Relaxed structures: ZnS0.625Se0.375/ZnS0.3125Se0.6875 on Zn0.625Cd0.375S(001)

Each layer is strained to the substrate's lattice, and an alloy is one quasirandom cell.

Bulk ZnS0.625Se0.375, strained in its (001) plane (ZnS0.625Se0.375), relaxed in r2SCAN+rVV10:
{"group": "Pm", "cell": {"a": 7.857, "b": 7.857, "c": 10.738, "beta": 90.0}, "sites": [["S", "1a", 0.2472, 0, 0.4339], ["S", "1a", 0.2475, 0, 0.9411], ["S", "1a", 0.753, 0, 0.4342], ["S", "1b", 0.2468, 0.5, 0.4335], ["S", "2c", 0.0025, 0.2472, 0.1913], ["S", "2c", 0.003, 0.2473, 0.6833], ["S", "2c", 0.4973, 0.2474, 0.1909], ["Se", "1a", 0.752, 0, 0.9414], ["Se", "1b", 0.2477, 0.5, 0.9405], ["Se", "1b", 0.7523, 0.5, 0.9411], ["Se", "1b", 0.7527, 0.5, 0.4341], ["Se", "2c", 0.4976, 0.2472, 0.6847], ["Zn", "1a", 0.0006, 0, 0.5587], ["Zn", "1a", 0.0083, 0, 0.0694], ["Zn", "1a", 0.4913, 0, 0.0671], ["Zn", "1a", 0.4998, 0, 0.549], ["Zn", "1b", 0.0005, 0.5, 0.0759], ["Zn", "1b", 0.0084, 0.5, 0.5648], ["Zn", "1b", 0.4911, 0.5, 0.5556], ["Zn", "1b", 0.4994, 0.5, 0.0729], ["Zn", "2c", 0.2418, 0.2413, 0.8138], ["Zn", "2c", 0.2492, 0.2496, 0.3137], ["Zn", "2c", 0.7506, 0.2416, 0.3078], ["Zn", "2c", 0.7587, 0.2496, 0.8076]]}

A superlattice of the two layers (26 S, 22 Se and 48 Zn atoms), relaxed in r2SCAN:
96
Lattice="7.8574 0 0 0 7.8574 0 0 0 32.8004" pbc="T T T"
Zn 0 0.004 0.663
Zn 0.008 3.923 0.657
Zn 3.916 3.989 0.728
Zn 3.927 7.797 0.74
S 1.94 3.928 2.01
S 5.913 3.928 1.991
S 1.94 7.855 1.994
S 5.916 7.855 1.989
Zn 1.959 1.952 3.31
Zn 5.897 1.956 3.302
Zn 1.896 5.901 3.287
Zn 5.959 5.897 3.28
S 3.93 1.936 4.611
S 7.855 1.942 4.617
Se 3.929 5.915 4.644
S 7.855 5.917 4.648
Zn -0.001 3.92 5.882
Zn 3.929 3.85 5.944
Zn 7.856 0.011 5.986
Zn 3.929 0.072 6.05
S 1.944 0.027 7.334
S 5.913 0.027 7.333
Se 1.944 3.908 7.345
Se 5.912 3.908 7.345
Zn 1.897 1.903 8.747
Zn 5.96 1.902 8.745
Zn 1.962 5.962 8.677
Zn 5.895 5.963 8.675
Se 3.93 1.946 10.115
S 7.856 1.943 10.121
Se 3.93 5.913 10.121
Se 7.856 5.912 10.123
Zn 7.856 0.066 11.516
Zn 3.935 3.924 11.543
Zn 7.853 3.861 11.477
Zn 3.93 0.006 11.581
S 1.945 0.023 12.832
S 5.914 0.024 12.839
S 1.945 3.904 12.809
S 5.914 3.904 12.83
Zn 1.902 5.887 14.076
Zn 5.959 5.897 14.096
Zn 1.961 1.968 14.155
Zn 5.897 1.959 14.177
S 0.011 5.906 15.448
S 3.919 1.95 15.47
S 0.011 1.953 15.473
Se 3.921 5.904 15.454
Zn 0.004 3.939 16.731
Zn 3.927 3.87 16.802
Zn 0.055 7.848 16.791
Zn 3.871 0.055 16.863
Se 1.942 3.934 18.204
Se 5.917 3.935 18.203
S 1.941 7.853 18.203
Se 5.914 7.851 18.217
Zn 1.895 1.905 19.561
Zn 5.973 1.972 19.632
Zn 1.961 5.951 19.6
Zn 5.896 5.885 19.673
Se 3.912 1.97 20.945
S 3.906 5.888 20.944
S 0.027 1.969 20.972
S 0.022 5.889 20.951
Zn 0.007 7.851 22.246
Zn 0.065 3.936 22.291
Zn 3.863 3.988 22.334
Zn 3.926 7.797 22.291
S 1.954 3.939 23.698
Se 5.902 3.937 23.698
Se 5.905 7.849 23.7
Se 1.955 7.851 23.708
Zn 1.965 2.03 25.072
Zn 5.892 1.96 25.14
Zn 1.96 5.831 25.082
Zn 5.899 5.897 25.151
Se 0.022 1.961 26.558
Se 3.906 1.959 26.559
Se 0.023 5.896 26.557
Se 3.907 5.898 26.559
Zn 3.853 0 28.035
Zn 0.001 3.935 27.984
Zn 3.926 3.928 27.99
Zn 0.073 7.85 28.02
Se 1.958 3.94 29.425
Se 5.898 3.941 29.42
S 1.955 7.844 29.423
Se 5.899 7.842 29.396
Zn 1.908 1.903 30.774
Zn 5.949 1.955 30.822
Zn 1.962 5.949 30.832
Zn 5.893 5.9 30.881
S 0.012 1.956 32.152
Se 3.917 1.956 32.168
S 0.011 5.9 32.16
S 3.916 5.902 32.166
